Relaxed structures: P63/mmc Zr2N2S(0001) on P3121 Te(10-10)

10 cells of Zr2N2S(0001) on 4 of Te(10-10), with [1-100] along [0001]; the film is strained by −1.1% and −4.9% in the plane and +2.4% along its normal. The learned potential PET-MAD placed the film on the substrate, for up to three pairs of terminations. DFT then relaxed up to 6 Å on each side of the interface, with the rest of the substrate held and the rest of the film rigid, and the same atoms of each slab alone.

The interface (80 N, 40 S, 72 Te and 80 Zr atoms), relaxed in r2SCAN+rVV10:
272
Lattice="0 5.9503 0 -17.8663 0 0 0 0 64" pbc="T T F"
Te -15.118 5.838 7.692
Te -10.651 5.838 7.692
Te -6.184 5.838 7.692
Te -1.718 5.838 7.692
Te -16.798 1.902 8.605
Te -12.331 1.902 8.605
Te -7.864 1.902 8.605
Te -3.398 1.902 8.605
Te -15.049 3.876 9.717
Te -10.583 3.876 9.717
Te -6.116 3.876 9.717
Te -1.65 3.876 9.717
Te -17.294 5.936 11.613
Te -12.827 5.936 11.613
Te -8.361 5.936 11.613
Te -3.894 5.936 11.613
Te -14.585 1.983 12.626
Te -10.118 1.983 12.626
Te -5.651 1.983 12.626
Te -1.185 1.983 12.626
Te -17.274 3.967 13.652
Te -12.807 3.967 13.652
Te -8.341 3.967 13.652
Te -3.874 3.967 13.652
Te -15.041 0 15.468
Te -10.574 0 15.468
Te -6.107 0 15.468
Te -1.641 0 15.468
Te -16.818 1.983 16.494
Te -12.351 1.983 16.494
Te -7.885 1.983 16.494
Te -3.418 1.983 16.494
Te -15.041 3.967 17.52
Te -10.574 3.967 17.52
Te -6.107 3.967 17.52
Te -1.641 3.967 17.52
Te -17.274 0 19.336
Te -12.807 0 19.336
Te -8.341 0 19.336
Te -3.874 0 19.336
Te -14.585 1.983 20.362
Te -10.118 1.983 20.362
Te -5.651 1.983 20.362
Te -1.185 1.983 20.362
Te -17.274 3.967 21.389
Te -12.807 3.967 21.389
Te -8.341 3.967 21.389
Te -3.874 3.967 21.389
Te -15.041 0 23.204
Te -10.574 0 23.204
Te -6.107 0 23.204
Te -1.641 0 23.204
Te -16.818 1.983 24.231
Te -12.351 1.983 24.231
Te -7.885 1.983 24.231
Te -3.418 1.983 24.231
Te -10.592 3.974 25.246
Te -1.642 3.963 25.243
Te -15.049 3.968 25.251
Te -6.122 3.985 25.251
Te -3.868 0.004 27.053
Te -8.274 0.15 27.087
Te -17.387 5.933 27.082
Te -12.857 0.083 27.173
Te -14.755 1.987 28.034
Te -1.331 1.934 28.112
Te -5.599 1.98 28.183
Te -9.846 2.103 28.418
Te -7.967 4.084 29.031
Te -17.496 3.982 29.099
Te -3.783 3.995 29.059
Te -13.269 4.082 29.151
N -14.596 2.641 31.742
N -7.474 2.624 31.715
N -3.888 2.597 31.711
N -0.303 2.605 31.726
N -16.37 5.634 31.704
N -5.715 5.61 31.708
N -2.112 5.607 31.692
N -11.048 2.672 31.757
N -9.286 5.638 31.763
N -12.788 5.66 31.757
Zr -3.908 4.636 32.214
Zr -0.314 4.644 32.203
Zr -14.596 4.665 32.244
Zr -2.101 1.645 32.282
Zr -16.378 1.668 32.307
Zr -12.811 1.696 32.336
Zr -9.27 1.681 32.289
Zr -5.694 1.651 32.27
Zr -7.488 4.649 32.26
Zr -11.035 4.669 32.345
S -14.609 0.676 34.189
S -11.036 0.699 34.215
S -7.469 0.678 34.179
S -3.896 0.662 34.161
S -0.317 0.662 34.165
S -16.394 3.667 34.17
S -12.834 3.672 34.205
S -9.246 3.657 34.196
S -5.68 3.652 34.163
S -2.104 3.654 34.157
Zr -16.4 1.685 36.094
Zr -12.825 1.687 36.108
Zr -9.249 1.686 36.103
Zr -5.677 1.683 36.09
Zr -2.106 1.683 36.087
Zr -14.615 4.661 36.099
Zr -11.038 4.662 36.108
Zr -7.462 4.66 36.095
Zr -3.89 4.657 36.084
Zr -0.32 4.658 36.086
N -14.616 2.647 36.586
N -7.46 2.647 36.584
N -3.891 2.645 36.576
N -0.32 2.645 36.577
N -11.037 2.65 36.592
N -16.402 5.624 36.583
N -12.827 5.624 36.59
N -9.248 5.622 36.588
N -5.675 5.622 36.579
N -2.106 5.622 36.577
N -16.398 1.713 38.337
N -12.825 1.713 38.337
N -9.252 1.713 38.337
N -5.678 1.713 38.337
N -2.105 1.713 38.337
N -14.612 4.688 38.337
N -11.038 4.688 38.337
N -7.465 4.688 38.337
N -3.892 4.688 38.337
N -0.318 4.688 38.337
Zr -14.611 2.672 38.825
Zr -11.038 2.672 38.825
Zr -7.465 2.672 38.825
Zr -3.892 2.672 38.825
Zr -0.318 2.672 38.825
Zr -16.398 5.647 38.825
Zr -12.825 5.647 38.825
Zr -9.251 5.647 38.825
Zr -5.678 5.647 38.825
Zr -2.105 5.647 38.825
S -14.612 0.705 40.748
S -11.038 0.705 40.748
S -7.465 0.705 40.748
S -3.892 0.705 40.748
S -0.319 0.705 40.748
S -16.398 3.681 40.748
S -12.825 3.681 40.748
S -9.252 3.681 40.748
S -5.678 3.681 40.748
S -2.105 3.681 40.748
Zr -14.612 2.672 42.67
Zr -11.039 2.672 42.67
Zr -7.466 2.672 42.67
Zr -3.892 2.672 42.67
Zr -0.319 2.672 42.67
Zr -16.399 5.647 42.67
Zr -12.826 5.647 42.67
Zr -9.252 5.647 42.67
Zr -5.679 5.647 42.67
Zr -2.106 5.647 42.67
N -16.399 1.713 43.157
N -12.826 1.713 43.157
N -9.252 1.713 43.157
N -5.679 1.713 43.157
N -2.106 1.713 43.157
N -14.612 4.688 43.157
N -11.039 4.688 43.157
N -7.466 4.688 43.157
N -3.893 4.688 43.157
N -0.319 4.688 43.157
N -14.611 2.648 44.91
N -11.038 2.648 44.91
N -7.465 2.648 44.91
N -3.892 2.648 44.91
N -0.318 2.648 44.91
N -16.398 5.624 44.91
N -12.825 5.624 44.91
N -9.251 5.624 44.91
N -5.678 5.624 44.91
N -2.105 5.624 44.91
Zr -16.398 1.689 45.398
Zr -12.825 1.689 45.398
Zr -9.252 1.689 45.398
Zr -5.678 1.689 45.398
Zr -2.105 1.689 45.398
Zr -14.612 4.664 45.398
Zr -11.038 4.664 45.398
Zr -7.465 4.664 45.398
Zr -3.892 4.664 45.398
Zr -0.319 4.664 45.398
S -14.611 0.681 47.32
S -11.038 0.681 47.32
S -7.464 0.681 47.32
S -3.891 0.681 47.32
S -0.318 0.681 47.32
S -16.398 3.656 47.32
S -12.824 3.656 47.32
S -9.251 3.656 47.32
S -5.678 3.656 47.32
S -2.105 3.656 47.32
Zr -16.398 1.688 49.242
Zr -12.825 1.688 49.242
Zr -9.252 1.688 49.242
Zr -5.678 1.688 49.242
Zr -2.105 1.688 49.242
Zr -14.612 4.663 49.242
Zr -11.038 4.663 49.242
Zr -7.465 4.663 49.242
Zr -3.892 4.663 49.242
Zr -0.319 4.663 49.242
N -14.611 2.648 49.73
N -11.038 2.648 49.73
N -7.465 2.648 49.73
N -3.892 2.648 49.73
N -0.318 2.648 49.73
N -16.398 5.623 49.73
N -12.825 5.623 49.73
N -9.252 5.623 49.73
N -5.678 5.623 49.73
N -2.105 5.623 49.73
N -16.398 1.713 51.481
N -12.825 1.713 51.481
N -9.252 1.713 51.481
N -5.678 1.713 51.481
N -2.105 1.713 51.481
N -14.612 4.688 51.481
N -11.038 4.688 51.481
N -7.465 4.688 51.481
N -3.892 4.688 51.481
N -0.318 4.688 51.481
Zr -14.613 2.673 51.962
Zr -11.04 2.673 51.962
Zr -7.466 2.673 51.962
Zr -3.893 2.673 51.962
Zr -0.32 2.673 51.962
Zr -16.399 5.648 51.962
Zr -12.826 5.648 51.962
Zr -9.253 5.648 51.962
Zr -5.68 5.648 51.962
Zr -2.107 5.648 51.962
S -14.613 0.706 53.874
S -11.04 0.706 53.874
S -7.466 0.706 53.874
S -3.893 0.706 53.874
S -0.32 0.706 53.874
S -16.399 3.681 53.874
S -12.826 3.681 53.874
S -9.253 3.681 53.874
S -5.68 3.681 53.874
S -2.106 3.681 53.874
Zr -14.611 2.685 55.765
Zr -11.038 2.685 55.765
Zr -7.465 2.685 55.765
Zr -3.892 2.685 55.765
Zr -0.318 2.685 55.765
Zr -16.398 5.66 55.765
Zr -12.825 5.66 55.765
Zr -9.251 5.66 55.765
Zr -5.678 5.66 55.765
Zr -2.105 5.66 55.765
N -16.399 1.717 56.358
N -12.826 1.717 56.358
N -9.252 1.717 56.358
N -5.679 1.717 56.358
N -2.106 1.717 56.358
N -14.612 4.692 56.358
N -11.039 4.692 56.358
N -7.466 4.692 56.358
N -3.892 4.692 56.358
N -0.319 4.692 56.358

The strained slab of P63/mmc Zr2N2S(0001) alone (80 N, 40 S and 80 Zr atoms), relaxed in r2SCAN+rVV10:
200
Lattice="0 5.9503 0 -17.8663 0 0 0 0 38.4" pbc="T T F"
N -14.614 2.667 6.875
N -11.041 2.667 6.875
N -7.467 2.667 6.875
N -3.894 2.667 6.875
N -0.321 2.667 6.875
N -16.401 5.643 6.875
N -12.827 5.643 6.875
N -9.254 5.643 6.875
N -5.681 5.643 6.875
N -2.108 5.643 6.875
Zr -16.401 1.697 7.446
Zr -12.827 1.697 7.446
Zr -9.254 1.697 7.446
Zr -5.681 1.697 7.446
Zr -2.108 1.697 7.446
Zr -14.614 4.672 7.446
Zr -11.041 4.672 7.446
Zr -7.468 4.672 7.446
Zr -3.894 4.672 7.446
Zr -0.321 4.672 7.446
S -14.614 0.703 9.344
S -11.041 0.703 9.344
S -7.468 0.703 9.344
S -3.895 0.703 9.344
S -0.322 0.703 9.344
S -16.401 3.678 9.344
S -12.828 3.678 9.344
S -9.255 3.678 9.344
S -5.681 3.678 9.344
S -2.108 3.678 9.344
Zr -16.402 1.705 11.259
Zr -12.828 1.705 11.259
Zr -9.255 1.705 11.259
Zr -5.682 1.705 11.259
Zr -2.108 1.705 11.259
Zr -14.615 4.681 11.259
Zr -11.042 4.681 11.259
Zr -7.468 4.681 11.259
Zr -3.895 4.681 11.259
Zr -0.322 4.681 11.259
N -14.615 2.668 11.746
N -11.042 2.668 11.746
N -7.468 2.668 11.746
N -3.895 2.668 11.746
N -0.322 2.668 11.746
N -16.401 5.643 11.746
N -12.828 5.643 11.746
N -9.255 5.643 11.746
N -5.682 5.643 11.746
N -2.108 5.643 11.746
N -16.402 1.733 13.498
N -12.828 1.733 13.498
N -9.255 1.733 13.498
N -5.682 1.733 13.498
N -2.109 1.733 13.498
N -14.615 4.708 13.498
N -11.042 4.708 13.498
N -7.469 4.708 13.498
N -3.895 4.708 13.498
N -0.322 4.708 13.498
Zr -14.615 2.693 13.986
Zr -11.042 2.693 13.986
Zr -7.468 2.693 13.986
Zr -3.895 2.693 13.986
Zr -0.322 2.693 13.986
Zr -16.401 5.668 13.986
Zr -12.828 5.668 13.986
Zr -9.255 5.668 13.986
Zr -5.682 5.668 13.986
Zr -2.108 5.668 13.986
S -14.615 0.726 15.909
S -11.042 0.726 15.909
S -7.469 0.726 15.909
S -3.895 0.726 15.909
S -0.322 0.726 15.909
S -16.402 3.701 15.909
S -12.828 3.701 15.909
S -9.255 3.701 15.909
S -5.682 3.701 15.909
S -2.109 3.701 15.909
Zr -14.616 2.693 17.831
Zr -11.043 2.693 17.831
Zr -7.469 2.693 17.831
Zr -3.896 2.693 17.831
Zr -0.323 2.693 17.831
Zr -16.402 5.668 17.831
Zr -12.829 5.668 17.831
Zr -9.256 5.668 17.831
Zr -5.683 5.668 17.831
Zr -2.109 5.668 17.831
N -16.402 1.733 18.318
N -12.829 1.733 18.318
N -9.256 1.733 18.318
N -5.683 1.733 18.318
N -2.11 1.733 18.318
N -14.616 4.708 18.318
N -11.043 4.708 18.318
N -7.469 4.708 18.318
N -3.896 4.708 18.318
N -0.323 4.708 18.318
N -14.615 2.669 20.071
N -11.042 2.669 20.071
N -7.468 2.669 20.071
N -3.895 2.669 20.071
N -0.322 2.669 20.071
N -16.401 5.644 20.071
N -12.828 5.644 20.071
N -9.255 5.644 20.071
N -5.682 5.644 20.071
N -2.108 5.644 20.071
Zr -16.402 1.709 20.559
Zr -12.828 1.709 20.559
Zr -9.255 1.709 20.559
Zr -5.682 1.709 20.559
Zr -2.109 1.709 20.559
Zr -14.615 4.684 20.559
Zr -11.042 4.684 20.559
Zr -7.469 4.684 20.559
Zr -3.895 4.684 20.559
Zr -0.322 4.684 20.559
S -14.614 0.702 22.481
S -11.041 0.702 22.481
S -7.468 0.702 22.481
S -3.895 0.702 22.481
S -0.322 0.702 22.481
S -16.401 3.677 22.481
S -12.828 3.677 22.481
S -9.255 3.677 22.481
S -5.681 3.677 22.481
S -2.108 3.677 22.481
Zr -16.402 1.709 24.402
Zr -12.828 1.709 24.402
Zr -9.255 1.709 24.402
Zr -5.682 1.709 24.402
Zr -2.109 1.709 24.402
Zr -14.615 4.684 24.402
Zr -11.042 4.684 24.402
Zr -7.469 4.684 24.402
Zr -3.895 4.684 24.402
Zr -0.322 4.684 24.402
N -14.615 2.668 24.89
N -11.042 2.668 24.89
N -7.468 2.668 24.89
N -3.895 2.668 24.89
N -0.322 2.668 24.89
N -16.402 5.644 24.89
N -12.828 5.644 24.89
N -9.255 5.644 24.89
N -5.682 5.644 24.89
N -2.109 5.644 24.89
N -16.402 1.733 26.642
N -12.828 1.733 26.642
N -9.255 1.733 26.642
N -5.682 1.733 26.642
N -2.109 1.733 26.642
N -14.615 4.708 26.642
N -11.042 4.708 26.642
N -7.469 4.708 26.642
N -3.895 4.708 26.642
N -0.322 4.708 26.642
Zr -14.616 2.694 27.123
Zr -11.043 2.694 27.123
Zr -7.47 2.694 27.123
Zr -3.897 2.694 27.123
Zr -0.323 2.694 27.123
Zr -16.403 5.669 27.123
Zr -12.83 5.669 27.123
Zr -9.257 5.669 27.123
Zr -5.683 5.669 27.123
Zr -2.11 5.669 27.123
S -14.616 0.726 29.035
S -11.043 0.726 29.035
S -7.47 0.726 29.035
S -3.897 0.726 29.035
S -0.323 0.726 29.035
S -16.403 3.701 29.035
S -12.83 3.701 29.035
S -9.257 3.701 29.035
S -5.683 3.701 29.035
S -2.11 3.701 29.035
Zr -14.615 2.705 30.926
Zr -11.042 2.705 30.926
Zr -7.468 2.705 30.926
Zr -3.895 2.705 30.926
Zr -0.322 2.705 30.926
Zr -16.402 5.68 30.926
Zr -12.828 5.68 30.926
Zr -9.255 5.68 30.926
Zr -5.682 5.68 30.926
Zr -2.108 5.68 30.926
N -16.402 1.737 31.519
N -12.829 1.737 31.519
N -9.256 1.737 31.519
N -5.683 1.737 31.519
N -2.109 1.737 31.519
N -14.616 4.712 31.519
N -11.043 4.712 31.519
N -7.469 4.712 31.519
N -3.896 4.712 31.519
N -0.323 4.712 31.519
